Relaxed surfaces of WS4B2 (R-3m)

Miller indices refer to the conventional cell with roughly a = 3.1 Å, c = 78.2 Å. A slab's termination, or an adsorbate's site, needn't be the most stable one. Unless it was free, the lattice is the bulk crystal's, which may come from another functional.

A (0001) slab (4 B, 8 S and 2 W atoms), relaxed in r2SCAN+rVV10:
14
Lattice="3.1076 0 0 -1.5538 2.6912 0 0 0 37.4183" pbc="T T F"
S 0 0 7.37
B 1.554 0.897 8.192
B 1.554 0.897 9.888
S 0 1.794 10.711
S 1.554 0.897 13.974
W 0 1.794 15.559
S 1.554 0.897 17.144
S 0 1.794 20.274
W 1.554 0.897 21.859
S 0 1.794 23.444
S 1.554 0.897 26.708
B 0 1.794 27.53
B 0 1.794 29.226
S 0 0 30.048

A (0001) slab (4 B, 8 S and 2 W atoms), relaxed in r2SCAN+rVV10:
14
Lattice="3.1076 0 0 -1.5538 2.6912 0 0 0 37.7087" pbc="T T F"
S 0 0 7.37
W 0 1.794 8.955
S 0 0 10.54
S 0 1.794 13.803
B 0 0 14.625
B 0 0 16.321
S 1.554 0.897 17.144
S 0 0 20.565
B 1.554 0.897 21.387
B 1.554 0.897 23.083
S 0 1.794 23.906
S 1.554 0.897 27.169
W 0 1.794 28.754
S 1.554 0.897 30.339
